Relaxed structures from a DFT study of these cases:
- an O vacancy near the interface of amorphous SiO2 on amorphous InGaZnO4
- an O vacancy with 2 N in place of 2 O beside it near the interface of amorphous SiO2 on amorphous InGaZnO4

They can include metastable forms and reference structures, such as a clean host or a free molecule. Learned potentials proposed many of the starting structures, and made any amorphous part.

A periodic cell (Ga20In20N2O147Si35Zn20), relaxed in r2SCAN:
244
Lattice="11 0 0 0 11 0 0 0 26.3236" pbc="T T T"
O 6.879 4.553 0.013
Si 9.315 10.092 0.108
O 4.72 10.295 0.114
O 7.623 9.987 0.183
O 9.768 0.564 0.434
O 6.721 1.911 0.424
O 1.552 7.486 0.517
Zn 8.84 2.158 0.628
O 4.634 3.776 0.577
Zn 0.465 5.795 0.575
Ga 6.275 0.175 0.711
O 2.143 2.52 0.717
O 2.054 10.431 0.8
In 5.417 5.818 0.934
O 9.563 6.032 1.003
O 6.674 7.477 1.164
O 10.006 9.059 1.181
Zn 3.003 3.91 1.949
In 8.666 7.578 1.929
Ga 0.915 8.759 1.883
In 1.872 1.029 2.176
O 9.064 3.256 2.19
O 1.082 4.772 2.202
O 6.055 10.845 2.479
Zn 4.598 9.437 2.619
O 4.302 5.457 2.676
O 2.686 8.501 2.812
Ga 10.701 3.662 2.87
O 10.945 7.515 3.087
O 0.714 10.288 3.144
O 6.016 2.926 3.151
O 3.5 10.973 3.287
O 0.481 2.076 3.353
O 3.163 2.568 3.397
Zn 7.866 2.553 3.495
Zn 3.664 7.052 3.719
O 8.184 8.617 3.673
Ga 5.568 4.587 3.78
Zn 7.409 10.357 3.833
In 5.019 1.28 3.949
O 7.031 5.711 3.889
Zn 0.808 5.959 3.911
Ga 2.247 9.888 4.134
O 8.572 0.879 4.229
O 5.134 8.297 4.176
O 10.358 4.591 4.494
In 10.651 0.655 4.66
Zn 6.842 7.497 4.811
In 9.988 8.253 4.798
O 2.428 6.217 4.942
Ga 2.528 2.269 5.115
O 6.161 10.988 5.233
O 1.768 0.602 5.377
O 4.787 4.693 5.448
In 8.414 5.019 5.356
O 7.314 3.225 5.548
O 2.673 9.066 5.687
O 10.585 9.903 5.807
O 4.249 1.999 5.868
O 8.617 7.031 5.856
Zn 5.024 9.436 5.86
O 1.824 3.644 6.136
O 0.228 7.066 6.105
In 7.934 1.285 6.342
O 10.123 1.9 6.311
Zn 10.86 3.702 6.34
Ga 3.131 4.987 6.252
Ga 1.948 7.575 6.502
Ga 5.642 3.559 6.692
O 6.188 8.029 6.8
In 1.97 10.543 7.24
O 9.428 4.836 7.284
O 3.176 6.45 7.408
Ga 10.013 6.683 7.486
O 4.245 10.26 7.476
O 8.11 10.522 7.466
Ga 4.481 1.088 7.599
O 6.142 1.899 7.552
O 6.531 4.971 7.649
Zn 9.989 9.89 7.672
Zn 5.278 6.612 7.841
O 3.964 3.961 7.885
Ga 7.48 8.815 7.866
O 2.729 1.339 8.184
O 1.644 8.64 8.159
Zn 10.38 1.708 8.347
O 9.194 8.157 8.294
O 8.5 2.282 8.406
O 0.313 0.019 8.48
Ga 2.435 3.091 8.579
Ga 7.951 4.104 8.577
O 0.585 3.301 8.715
O 0.399 6.174 8.717
Ga 6.846 1.497 9.336
O 4.403 7.719 9.309
In 2.262 7.004 9.424
O 5.051 0.814 9.619
O 6.793 9.079 9.577
In 4.737 9.741 9.555
Ga 10.792 4.71 9.655
O 6.667 3.306 9.914
Zn 4.944 4.223 9.908
O 8.959 4.88 9.939
Zn 0.993 9.721 10.028
O 3.212 3.131 10.322
O 6.318 5.947 10.574
O 2.92 10.154 10.641
O 7.732 0.696 10.741
O 3.578 5.718 10.654
In 8.362 9.631 10.84
O 10.326 10.295 10.871
In 3.186 1.164 11.003
Ga 4.93 6.995 10.959
O 1.421 8.045 11.111
O 0.605 5.058 11.247
Ga 7.976 5.736 11.332
O 9.897 2.514 11.501
In 7.852 2.636 11.708
Zn 2.532 4.429 11.661
O 8.984 7.227 11.678
Ga 10.62 0.852 11.87
O 1.334 1.462 11.992
O 4.718 8.398 12.118
In 0.094 6.896 12.308
O 5.905 2.38 12.473
Zn 10.994 3.79 12.703
O 7.73 4.509 12.676
O 7.555 9.392 12.733
In 2.688 8.817 12.84
O 3.682 1.051 13.057
O 2.037 6.814 13.421
O 9.896 10.993 13.427
N 2.142 4.089 13.479
Zn 8.51 7.872 13.54
Si 5.181 1.409 13.573
Ga 5.757 9.105 13.563
Zn 7.92 0.106 13.704
O 10.288 5.441 13.66
O 10.382 8.345 13.726
O 5.968 10.987 13.696
O 1.357 10.092 13.783
In 2.008 2.03 14.038
O 8.19 2.024 14.141
O 10.864 2.509 14.185
Si 10.822 9.836 14.176
Si 2.492 5.508 14.305
In 6.645 3.654 14.35
O 6.71 7.739 14.451
O 4.086 9.124 14.565
O 5.206 2.286 14.907
Si 9.52 2.445 15.036
Si 9.791 5.379 15.187
O 6.311 5.262 15.441
O 9.052 3.952 15.501
O 8.675 6.545 15.451
N 3.334 5.775 15.626
Si 7.021 6.653 15.639
O 10.362 9.992 15.737
O 2.099 1.865 16.021
O 0.086 5.509 16.14
Si 4.074 9.577 16.148
O 9.72 1.502 16.323
O 5.38 10.52 16.312
O 7.896 10.708 16.508
O 2.75 10.378 16.589
Si 9.497 10.944 16.713
O 4.4 3.678 17.126
Si 3.578 5.078 17.098
O 6.67 7.249 17.09
Si 2.479 0.877 17.195
O 4.288 8.37 17.178
Si 6.504 0.123 17.277
O 6.317 1.725 17.443
Si 0.596 5.404 17.674
O 2.093 4.829 17.812
Si 4.946 2.454 17.983
Si 5.292 7.372 17.951
O 3.799 1.314 18.052
O 4.482 6.001 18.133
O 9.923 10.679 18.238
O 1.279 0.825 18.283
O 0.523 6.919 18.267
O 10.543 4.478 18.5
O 6.473 10.468 18.758
Si 10.918 0.641 19.095
O 10.075 2.005 19.318
O 5.804 7.992 19.377
O 5.337 2.99 19.474
O 2.563 8.047 19.577
Si 1.111 7.335 19.699
Si 10.332 3.519 19.78
Si 5.873 9.53 19.919
O 4.332 9.873 20.311
O 0.254 0 20.53
O 3.13 4.027 20.479
O 0.133 8.371 20.471
O 1.283 6.005 20.593
O 0.656 3.479 20.699
Si 4.703 3.796 20.699
O 9.099 4.061 20.708
Si 3.311 8.745 20.837
O 5.34 5.277 20.91
Si 1.758 4.561 21.106
Si 0.601 9.663 21.344
O 6.704 9.741 21.285
O 4.026 7.568 21.712
O 2.174 9.5 21.706
O 4.918 2.954 22.066
Si 5.022 6.35 22.073
Si 8.801 3.932 22.289
O 6.459 6.957 22.456
O 7.513 3.007 22.553
O 1.896 4.708 22.708
O 10.844 9.737 22.751
Si 6.751 10.34 22.801
O 6.072 0.802 22.92
O 8.89 8.006 22.863
Si 6.085 2.402 23.023
O 10.138 3.395 23.02
O 8.519 5.379 23.03
O 8.339 10.575 23.1
Si 7.841 6.853 23.237
O 4.374 5.526 23.341
Si 9.432 9.439 23.423
Si 2.918 5.039 23.897
O 6.085 9.355 23.875
O 5.76 2.877 24.544
Si 10.561 3.419 24.585
O 2.376 6.325 24.743
O 0.728 2.328 24.817
O 2.967 3.675 24.788
O 7.579 6.898 24.85
O 9.683 9.405 25.012
O 2.986 0.911 25.136
O 2.834 9.076 25.079
O 10.906 4.91 25.18
O 9.13 3.159 25.348
Si 2.236 2.358 25.424
In 8.712 5.255 25.652
Si 2.759 7.566 25.713
In 6.212 8.438 25.657
Si 3.131 10.464 25.905
Si 5.939 3.223 26.108
O 4.314 7.29 26.203

A periodic cell (Ga20In20N2O147Si35Zn20, charge +3, net moment 1 μB), relaxed in r2SCAN:
244
Lattice="11 0 0 0 11 0 0 0 26.3236" pbc="T T T"
Si 9.298 10.102 0.117
O 7.604 9.974 0.228
O 4.691 10.262 0.272
O 9.751 0.555 0.516
O 6.745 1.912 0.46
O 1.577 7.479 0.537
Zn 0.49 5.801 0.555
Zn 8.834 2.152 0.695
O 4.677 3.743 0.657
Ga 6.284 0.182 0.758
O 2.187 2.512 0.808
O 1.998 10.411 0.849
In 5.45 5.783 0.916
O 9.588 6.014 1.043
O 10.027 9.046 1.148
O 6.705 7.438 1.176
Ga 0.919 8.815 1.839
In 8.691 7.583 1.938
Zn 3.057 3.908 1.998
In 1.869 1.041 2.23
O 9.086 3.289 2.232
O 1.121 4.789 2.204
O 6.078 10.911 2.541
Zn 4.6 9.509 2.553
O 4.353 5.477 2.711
O 2.694 8.537 2.795
Ga 10.726 3.702 2.878
O 10.955 7.594 3.114
O 6.041 2.96 3.238
O 0.719 10.319 3.214
O 3.5 0.024 3.331
O 0.531 2.139 3.418
O 3.221 2.639 3.516
Zn 7.891 2.605 3.529
Zn 3.716 7.103 3.642
O 8.202 8.617 3.702
Ga 5.596 4.622 3.839
Zn 0.849 6.024 3.786
Zn 7.447 10.377 3.834
In 5.041 1.311 4.016
O 7.047 5.758 3.979
Ga 2.282 9.866 4.119
O 8.598 0.917 4.248
O 5.128 8.382 4.165
O 10.393 4.687 4.494
In 10.682 0.681 4.666
Zn 6.83 7.555 4.791
In 10.005 8.271 4.845
O 2.425 6.314 4.891
Ga 2.56 2.29 5.195
O 6.225 0.016 5.285
In 8.442 5.087 5.424
O 1.765 0.654 5.475
O 4.816 4.723 5.537
O 7.371 3.28 5.609
O 2.68 9.126 5.717
Zn 5.041 9.489 5.857
O 10.353 9.991 5.861
O 4.256 2.003 5.996
O 8.659 7.085 5.987
Ga 3.108 5.079 6.11
Zn 10.918 3.786 6.227
O 0.26 7.155 6.234
In 7.987 1.305 6.305
O 10.211 1.981 6.292
O 1.912 3.676 6.287
Ga 1.99 7.629 6.517
Ga 5.691 3.587 6.779
O 6.193 8.057 6.792
O 9.55 4.867 7.331
In 2.064 10.613 7.278
O 3.157 6.412 7.402
O 4.268 10.273 7.527
O 6.229 1.901 7.551
Ga 10.025 6.748 7.571
Ga 4.568 1.099 7.704
O 6.663 4.997 7.682
Zn 9.941 10.024 7.741
Zn 5.348 6.556 7.809
O 7.978 10.669 7.759
Ga 7.481 8.826 7.862
O 4.193 3.965 8.138
O 1.772 8.694 8.214
Zn 10.556 1.831 8.274
O 8.647 2.259 8.367
O 9.209 8.261 8.384
O 0.373 0.076 8.495
O 2.837 1.387 8.453
Ga 8.084 4.057 8.537
Ga 2.577 3.206 8.665
O 0.739 3.362 8.879
O 0.361 6.309 8.972
Ga 7.087 1.282 9.17
O 4.495 7.571 9.334
In 2.352 7.001 9.411
O 5.2 0.733 9.636
O 6.784 8.887 9.598
In 4.792 9.65 9.584
Ga 10.882 4.729 9.757
O 6.835 3.171 9.861
O 9.027 4.888 9.938
Zn 1.04 9.705 9.893
Zn 5.11 4.013 10.023
O 3.278 3.249 10.54
O 7.807 0.554 10.724
O 3.002 10.144 10.717
In 8.373 9.491 10.756
O 10.353 10.088 10.837
In 3.237 1.189 10.867
O 6.21 5.64 10.927
O 3.352 5.916 10.977
Ga 4.918 6.891 11.04
O 1.472 8.128 11.059
O 9.863 2.365 11.268
Ga 7.998 5.606 11.328
O 0.536 4.996 11.53
Ga 10.594 0.733 11.645
In 7.822 2.487 11.593
O 8.91 7.153 11.731
O 1.316 1.33 11.876
Zn 2.559 4.467 11.917
In 0.004 7.109 12.033
O 4.781 8.422 12.047
O 5.936 2.6 12.485
Zn 10.375 3.756 12.537
O 8.317 4.35 12.669
In 2.717 8.977 12.659
O 7.572 9.41 12.681
O 3.676 1.274 12.987
O 9.932 0.075 13.346
Ga 5.752 9.229 13.449
O 5.962 0.11 13.467
Si 5.182 1.544 13.529
O 1.766 7.162 13.512
Zn 7.926 0.127 13.59
Zn 8.468 7.948 13.573
O 10.348 8.412 13.605
O 1.337 10.211 13.803
In 1.77 1.44 13.945
N 2.474 4.419 14.033
O 8.261 2 14.108
O 10.913 2.681 14.086
O 10.824 5.564 14.09
Si 10.774 9.881 14.113
In 6.794 3.646 14.296
Si 1.477 5.821 14.291
O 4.034 9.318 14.384
O 6.678 8.034 14.582
O 6.103 5.452 14.762
O 5.359 2.301 14.917
Si 9.59 2.432 14.976
O 8.534 6.48 15.211
N 2.671 5.124 15.284
Si 9.742 5.411 15.352
Si 6.855 6.674 15.439
O 9.053 3.945 15.452
O 10.279 9.965 15.657
O 2.122 1.838 15.869
Si 4.06 9.664 15.995
O 9.848 1.483 16.234
O 5.36 10.596 16.199
O 10.789 5.675 16.496
O 2.725 10.384 16.529
O 7.881 10.798 16.462
Si 9.484 10.949 16.673
O 4.309 8.331 16.84
O 4.328 3.608 16.992
Si 3.313 4.829 16.971
O 6.516 6.865 16.992
Si 2.427 0.887 17.123
Si 6.471 0.126 17.236
O 6.274 1.716 17.48
O 1.887 4.656 17.727
O 4.097 6.031 17.713
Si 5.127 7.287 17.75
Si 0.439 5.359 17.938
O 3.722 1.328 18.008
Si 4.893 2.436 17.967
O 1.188 0.883 18.149
O 9.912 10.638 18.18
O 0.547 6.857 18.495
O 10.429 4.399 18.714
O 6.411 10.357 18.655
Si 10.908 0.581 19.066
O 5.614 7.911 19.17
O 10.018 1.894 19.383
O 5.253 3.084 19.401
O 2.579 7.909 19.761
Si 5.788 9.427 19.821
Si 1.124 7.236 19.943
Si 10.25 3.374 19.956
O 4.274 9.832 20.242
O 0.364 10.882 20.425
O 3.044 3.88 20.5
Si 4.637 3.792 20.706
O 1.239 5.849 20.741
O 0.157 8.275 20.695
O 0.597 3.326 20.832
O 9.01 3.904 20.854
O 5.159 5.321 20.866
Si 3.327 8.733 20.947
Si 1.715 4.395 21.233
O 6.617 9.579 21.199
Si 0.631 9.653 21.422
O 4.121 7.641 21.85
O 2.201 9.509 21.805
O 4.966 2.956 22.041
Si 5.03 6.333 22.126
O 6.529 6.817 22.44
Si 8.782 3.838 22.452
Si 6.683 10.245 22.71
O 5.997 0.715 22.785
O 7.5 2.931 22.766
O 1.929 4.551 22.814
O 10.81 9.853 22.772
O 8.935 7.97 22.867
Si 6.038 2.3 23.05
O 8.268 10.515 22.971
O 10.151 3.307 23.117
O 8.571 5.322 23.144
Si 7.892 6.813 23.267
O 4.391 5.484 23.378
Si 9.396 9.45 23.395
O 6.061 9.295 23.849
Si 2.944 5.003 23.97
O 5.629 2.675 24.583
Si 10.602 3.391 24.672
O 2.391 6.327 24.745
O 0.774 2.308 24.914
O 3.01 3.682 24.917
O 7.62 6.918 24.873
O 9.608 9.471 24.988
O 2.854 9.075 25.127
O 3.022 0.897 25.233
O 10.947 4.903 25.203
O 9.179 3.159 25.448
Si 2.279 2.348 25.512
In 8.732 5.248 25.681
Si 2.784 7.552 25.732
In 6.242 8.418 25.66
Si 3.122 10.443 25.98
Si 5.921 3.174 26.094
O 6.838 4.535 26.178
O 4.339 7.268 26.215

A periodic cell (Ga20In20N2O147Si35Zn20, charge +4), relaxed in r2SCAN:
244
Lattice="11 0 0 0 11 0 0 0 26.3236" pbc="T T T"
O 7.649 10.079 0.223
Si 9.32 10.116 0.155
O 4.614 10.289 0.328
O 6.698 1.912 0.432
Zn 0.506 5.759 0.508
O 9.859 0.587 0.638
O 1.62 7.423 0.559
Zn 8.702 2.171 0.677
O 1.996 2.399 0.75
O 4.586 3.721 0.688
O 1.846 10.327 0.74
Ga 6.225 0.186 0.751
In 5.429 5.802 0.967
O 9.612 5.994 1.046
O 6.757 7.443 1.159
O 10.023 9.048 1.164
In 0.785 0.895 1.614
Ga 0.958 8.731 1.862
Zn 2.933 3.671 1.979
In 8.722 7.551 1.974
O 9.054 3.292 2.189
O 1.094 4.766 2.167
O 6.126 10.949 2.537
Zn 4.56 9.654 2.587
O 4.387 5.614 2.73
O 2.678 8.676 2.793
Ga 10.674 3.744 2.864
O 10.943 7.576 3.109
O 6.072 3.023 3.201
O 0.602 10.341 3.161
O 0.472 2.128 3.27
O 3.561 0.186 3.366
Zn 7.904 2.671 3.57
Zn 3.694 7.215 3.599
O 3.385 3.108 3.748
Zn 0.851 6.002 3.747
O 8.215 8.616 3.717
Ga 5.519 4.647 3.842
Zn 7.484 10.395 3.817
In 5.094 1.391 4.005
O 7.043 5.754 4.008
Ga 2.253 10.132 4.042
O 5.124 8.458 4.15
O 8.623 0.952 4.221
O 10.377 4.688 4.498
In 10.685 0.745 4.681
Zn 6.792 7.559 4.738
O 2.414 6.354 4.833
In 10.023 8.302 4.854
Ga 2.617 2.327 5.167
O 6.284 0.066 5.279
O 1.751 0.738 5.43
In 8.393 5.108 5.501
O 7.386 3.261 5.597
O 4.873 4.836 5.593
O 2.545 9.223 5.62
Zn 5.081 9.538 5.808
O 10.321 10.041 5.868
O 4.299 2.034 6.014
Ga 3.114 5.113 6.013
O 8.694 7.1 6.034
Zn 10.93 3.823 6.226
O 0.273 7.177 6.223
In 7.984 1.287 6.288
O 10.231 2.022 6.301
O 1.961 3.683 6.396
Ga 2.005 7.678 6.429
Ga 5.677 3.57 6.768
O 6.2 8.052 6.754
In 2.045 10.627 7.225
O 3.149 6.442 7.328
O 9.609 4.87 7.386
O 4.27 10.246 7.463
O 6.253 1.893 7.554
O 6.717 4.975 7.64
Ga 10.028 6.789 7.551
Ga 4.602 1.063 7.679
Zn 5.334 6.52 7.714
Ga 7.484 8.796 7.844
Zn 9.929 10.045 7.756
O 7.95 10.667 7.783
O 4.237 3.982 8.128
O 1.792 8.715 8.181
Zn 10.572 1.835 8.278
O 2.846 1.363 8.373
O 8.665 2.229 8.374
Ga 2.576 3.19 8.44
O 9.215 8.286 8.405
O 0.381 0.079 8.498
Ga 8.048 3.999 8.55
O 0.764 3.355 8.912
O 0.336 6.358 8.99
Ga 7.116 1.196 9.139
In 2.361 7.019 9.329
O 4.51 7.521 9.298
In 4.792 9.601 9.509
O 5.203 0.677 9.595
Ga 10.789 4.739 9.616
O 6.776 8.836 9.579
O 6.825 3.111 9.859
O 8.973 4.843 9.947
Zn 1.054 9.682 9.87
Zn 5.11 3.965 9.986
O 3.302 3.163 10.428
O 7.801 0.488 10.721
In 8.363 9.424 10.741
O 3.035 10.09 10.691
In 3.244 1.136 10.812
O 10.352 10.007 10.825
O 3.298 5.894 10.909
O 6.176 5.572 10.953
Ga 4.892 6.834 11.007
O 1.497 8.104 11.051
O 9.846 2.285 11.273
Ga 7.965 5.551 11.35
Zn 2.254 4.4 11.354
O 0.424 4.962 11.469
Ga 10.585 0.655 11.624
In 7.804 2.425 11.576
O 8.902 7.094 11.729
O 1.319 1.233 11.841
In 0.003 7.088 11.96
O 4.787 8.329 12.075
O 5.958 2.53 12.52
Zn 10.328 3.691 12.517
In 2.761 8.934 12.639
O 8.309 4.291 12.686
O 7.59 9.358 12.692
O 3.683 1.204 12.953
O 9.956 10.997 13.346
O 5.976 0.046 13.501
Si 5.176 1.473 13.54
O 1.862 7.08 13.49
Ga 5.781 9.153 13.459
Zn 7.942 0.088 13.587
Zn 8.486 7.881 13.567
O 10.382 8.311 13.606
O 1.352 10.108 13.817
In 1.771 1.288 13.909
O 10.966 2.636 14.052
O 10.889 5.502 14.104
Si 10.779 9.792 14.116
O 8.301 1.951 14.153
In 6.8 3.553 14.332
Si 1.482 5.868 14.397
O 4.081 9.262 14.417
N 2.628 4.516 14.556
O 6.715 7.916 14.567
O 5.315 2.239 14.931
O 6.16 5.339 14.927
Si 9.661 2.375 14.978
O 8.597 6.417 15.266
Si 9.806 5.354 15.382
O 9.16 3.882 15.499
Si 6.92 6.607 15.5
N 2.653 5.29 15.577
O 10.26 9.866 15.654
O 2.166 1.778 15.806
Si 4.12 9.618 16.026
O 9.957 1.402 16.208
O 5.42 10.543 16.265
O 10.92 5.662 16.473
O 2.78 10.343 16.546
O 7.925 10.804 16.535
Si 9.537 10.894 16.686
O 4.358 8.27 16.871
O 6.6 6.882 17.048
Si 2.478 0.864 17.09
O 4.317 3.666 17.084
Si 6.51 0.153 17.283
Si 3.391 4.93 17.293
O 6.302 1.757 17.461
Si 5.249 7.339 17.843
O 1.914 4.763 17.907
O 3.765 1.325 17.974
Si 4.921 2.442 17.991
Si 0.422 5.424 17.996
O 4.235 6.072 18.007
O 1.244 0.903 18.119
O 10.007 10.599 18.184
O 0.459 6.933 18.523
O 10.394 4.428 18.689
O 6.431 10.476 18.747
Si 10.976 0.59 19.047
O 5.745 8.002 19.227
O 10.064 1.898 19.33
O 5.256 3.058 19.444
O 2.542 7.953 19.768
Si 10.247 3.376 19.924
Si 5.826 9.512 19.895
Si 1.075 7.304 19.966
O 4.285 9.838 20.28
O 0.457 10.94 20.423
O 3.062 4.013 20.462
Si 4.639 3.809 20.73
O 1.181 5.902 20.741
O 0.129 8.348 20.73
O 0.605 3.371 20.789
O 8.979 3.865 20.799
O 5.262 5.298 20.924
Si 3.326 8.734 20.965
Si 1.707 4.454 21.207
O 6.632 9.657 21.282
Si 0.655 9.716 21.442
O 4.11 7.606 21.83
O 2.213 9.507 21.847
O 4.856 2.941 22.066
Si 5.054 6.334 22.156
Si 8.733 3.876 22.394
O 6.519 6.894 22.508
O 7.403 3.051 22.743
O 1.925 4.566 22.79
O 10.81 9.963 22.768
Si 6.689 10.314 22.79
O 5.986 0.77 22.854
O 8.939 8.059 22.916
O 8.605 5.386 23.031
Si 5.977 2.359 23.072
O 10.077 3.294 23.071
O 8.27 10.602 23.056
Si 7.928 6.853 23.263
O 4.39 5.474 23.392
Si 9.417 9.54 23.421
O 6.069 9.363 23.93
Si 2.937 4.984 23.963
O 5.567 2.744 24.599
Si 10.54 3.361 24.619
O 0.706 2.257 24.833
O 2.384 6.291 24.762
O 2.952 3.647 24.898
O 7.678 6.897 24.878
O 9.695 9.6 25.011
O 2.874 9.037 25.115
O 2.961 0.86 25.195
O 10.892 4.859 25.179
O 9.125 3.111 25.416
Si 2.211 2.308 25.453
In 8.7 5.215 25.724
Si 2.809 7.522 25.731
In 6.284 8.384 25.668
Si 3.072 10.419 25.969
Si 5.841 3.191 26.126
O 6.787 4.533 26.242
O 4.375 7.251 26.184

A periodic cell (Ga20In20N2O147Si35Zn20, charge +2, net moment 2 μB), relaxed in r2SCAN:
244
Lattice="11 0 0 0 11 0 0 0 26.3236" pbc="T T T"
Si 9.305 10.102 0.116
O 7.61 9.977 0.188
O 4.71 10.272 0.2
O 6.732 1.91 0.398
O 9.746 0.554 0.531
O 1.567 7.478 0.511
O 4.663 3.74 0.644
Zn 0.476 5.798 0.584
Ga 6.287 0.181 0.736
Zn 8.819 2.15 0.681
O 2.16 2.509 0.785
O 2.027 10.414 0.826
In 5.425 5.793 0.898
O 9.568 5.997 1.046
O 10.016 9.025 1.135
O 6.685 7.446 1.15
In 8.673 7.569 1.931
Ga 0.928 8.776 1.855
Zn 3.04 3.902 1.989
In 1.885 1.024 2.216
O 9.072 3.253 2.231
O 1.115 4.769 2.2
O 6.097 10.87 2.511
Zn 4.623 9.455 2.567
O 4.352 5.454 2.677
O 2.706 8.497 2.79
Ga 10.722 3.667 2.86
O 10.974 7.54 3.087
O 6.067 2.912 3.189
O 0.735 10.289 3.176
O 3.526 10.977 3.293
O 0.518 2.098 3.4
O 3.225 2.573 3.448
Zn 7.911 2.543 3.558
Zn 3.712 7.054 3.674
O 8.211 8.601 3.69
Ga 5.619 4.584 3.776
O 7.083 5.713 3.902
Zn 0.856 5.975 3.853
Zn 7.44 10.349 3.852
In 5.054 1.275 3.98
O 5.158 8.319 4.137
Ga 2.292 9.855 4.106
O 8.606 0.858 4.281
O 10.371 4.642 4.457
In 10.69 0.643 4.675
Zn 6.85 7.492 4.775
In 10.019 8.241 4.811
O 2.467 6.229 4.915
Ga 2.579 2.266 5.146
O 6.2 10.98 5.28
O 1.806 0.614 5.422
In 8.435 5.029 5.388
O 4.859 4.699 5.453
O 7.371 3.211 5.592
O 2.743 9.086 5.679
Zn 5.047 9.42 5.841
O 10.565 9.904 5.835
O 4.288 1.954 5.946
O 8.663 7.036 5.926
O 1.852 3.649 6.13
O 0.282 7.08 6.133
Zn 10.903 3.712 6.181
Ga 3.174 4.986 6.213
O 10.184 1.914 6.314
In 7.97 1.261 6.371
Ga 2.01 7.577 6.442
Ga 5.673 3.553 6.732
O 6.211 7.993 6.758
In 2.083 10.567 7.232
O 9.559 4.797 7.266
O 3.227 6.478 7.364
Ga 10.069 6.67 7.497
O 4.3 10.23 7.52
O 6.222 1.933 7.649
O 8.11 10.524 7.585
Ga 4.619 1.047 7.659
O 6.641 4.935 7.671
Zn 10.025 9.94 7.704
O 3.985 4.021 7.784
Zn 5.347 6.506 7.781
Ga 7.556 8.741 7.78
O 1.749 8.66 8.154
Zn 10.528 1.783 8.295
O 9.27 8.16 8.316
O 2.893 1.347 8.415
O 8.6 2.208 8.42
O 0.422 0.062 8.451
Ga 2.602 3.17 8.603
Ga 8.043 4.025 8.552
O 0.471 6.215 8.799
O 0.764 3.292 8.858
O 4.564 7.534 9.334
Ga 7.05 1.405 9.43
In 2.394 6.996 9.353
O 6.841 8.876 9.517
Ga 10.862 4.708 9.618
In 4.854 9.608 9.553
O 5.234 0.693 9.671
O 9.029 5.016 9.783
Zn 1.032 9.644 9.849
O 6.906 3.22 10.035
O 3.35 3.189 10.433
O 3.02 10.037 10.626
In 3.185 1.095 10.733
O 10.3 10.078 10.655
Zn 5.222 3.819 10.757
In 8.374 9.411 10.75
O 3.397 5.872 10.905
O 7.801 0.577 10.953
Ga 4.954 6.856 11.035
O 1.451 8.069 11.022
O 6.259 5.619 11.137
O 9.821 2.372 11.157
Ga 8.105 5.658 11.281
O 0.534 4.995 11.377
Ga 10.493 0.715 11.486
Zn 2.435 4.42 11.648
O 8.978 7.248 11.618
O 1.267 1.185 11.706
In 7.836 2.661 11.948
O 4.788 8.388 12.049
In 0.063 7.006 12.082
O 5.72 2.618 12.381
Zn 10.492 3.706 12.427
O 8.665 4.51 12.577
In 2.742 8.921 12.605
O 7.538 9.317 12.675
O 3.612 1.104 12.834
O 9.959 10.934 13.19
Zn 7.934 0.133 13.283
O 5.959 0.114 13.447
Si 5.094 1.49 13.411
O 1.924 7.058 13.439
Ga 5.762 9.194 13.462
N 2.597 4.389 13.598
Zn 8.461 7.855 13.552
O 10.37 8.273 13.629
In 1.694 1.253 13.789
O 1.325 10.086 13.805
O 8.306 1.927 13.945
O 10.949 2.553 13.925
Si 10.736 9.784 14.058
O 0.072 5.491 14.175
Si 1.747 5.752 14.341
O 4.053 9.322 14.391
O 6.641 7.896 14.539
O 6.042 5.293 14.664
Si 9.592 2.39 14.831
In 4.45 4.09 14.792
O 4.947 2.164 14.851
O 8.506 6.328 15.069
Si 9.813 5.353 15.289
Si 6.819 6.497 15.34
O 9.279 3.865 15.435
O 10.148 9.892 15.573
O 2.132 1.819 15.686
N 2.808 5.686 15.682
Si 4.076 9.665 15.997
O 9.885 1.417 16.08
O 5.353 10.613 16.249
O 2.741 10.397 16.536
O 10.652 5.825 16.554
O 7.845 10.885 16.554
Si 9.458 10.944 16.601
O 4.338 8.311 16.83
O 6.463 6.703 16.912
Si 2.402 0.937 16.999
O 4.168 3.858 17.015
Si 6.43 0.268 17.246
Si 3.183 5.176 17.307
O 6.173 1.88 17.361
Si 5.226 7.344 17.768
O 3.647 1.484 17.903
Si 4.816 2.572 17.916
O 1.165 0.986 18.026
O 1.762 4.88 17.995
Si 0.237 5.496 18.001
O 4.142 6.169 18.125
O 9.964 10.639 18.096
O 0.275 6.966 18.637
O 10.283 4.433 18.707
O 6.328 10.647 18.739
Si 10.926 0.61 18.975
O 5.831 8.083 19.077
O 10.011 1.895 19.345
O 5.173 3.201 19.347
O 2.44 7.944 19.792
Si 5.792 9.562 19.81
Si 10.205 3.377 19.927
Si 0.974 7.306 20.037
O 4.231 9.809 20.179
O 0.45 10.921 20.322
O 3.028 4.064 20.494
Si 4.614 3.888 20.695
O 0.583 3.372 20.765
O 8.965 3.864 20.845
O 1.107 5.923 20.839
O 0.07 8.367 20.823
O 5.236 5.372 20.88
Si 3.273 8.753 20.932
Si 1.656 4.465 21.23
O 6.581 9.68 21.21
Si 0.623 9.768 21.429
O 4.093 7.658 21.805
O 2.191 9.571 21.819
O 4.93 2.986 21.988
Si 5.03 6.381 22.133
Si 8.753 3.88 22.442
O 6.506 6.903 22.487
O 10.761 10.063 22.738
Si 6.644 10.308 22.733
O 5.953 0.775 22.787
O 7.45 3.011 22.785
O 1.891 4.531 22.813
O 8.93 8.062 22.853
Si 5.991 2.36 23.036
O 8.221 10.588 23.022
O 10.123 3.348 23.104
O 8.575 5.392 23.074
O 4.356 5.501 23.343
Si 7.908 6.881 23.257
Si 9.388 9.545 23.391
O 6.014 9.343 23.848
Si 2.912 5.018 23.954
O 5.563 2.727 24.558
Si 10.587 3.413 24.66
O 2.362 6.357 24.696
O 0.76 2.326 24.878
O 2.984 3.71 24.915
O 7.657 6.961 24.867
O 9.653 9.518 24.973
O 2.844 9.087 25.095
O 3.01 0.914 25.198
O 10.931 4.92 25.2
O 9.166 3.169 25.435
Si 2.261 2.359 25.495
In 6.222 8.44 25.648
In 8.716 5.26 25.68
Si 2.765 7.566 25.702
Si 3.13 10.457 25.948
Si 5.899 3.184 26.074
O 6.813 4.551 26.141
O 4.323 7.267 26.171
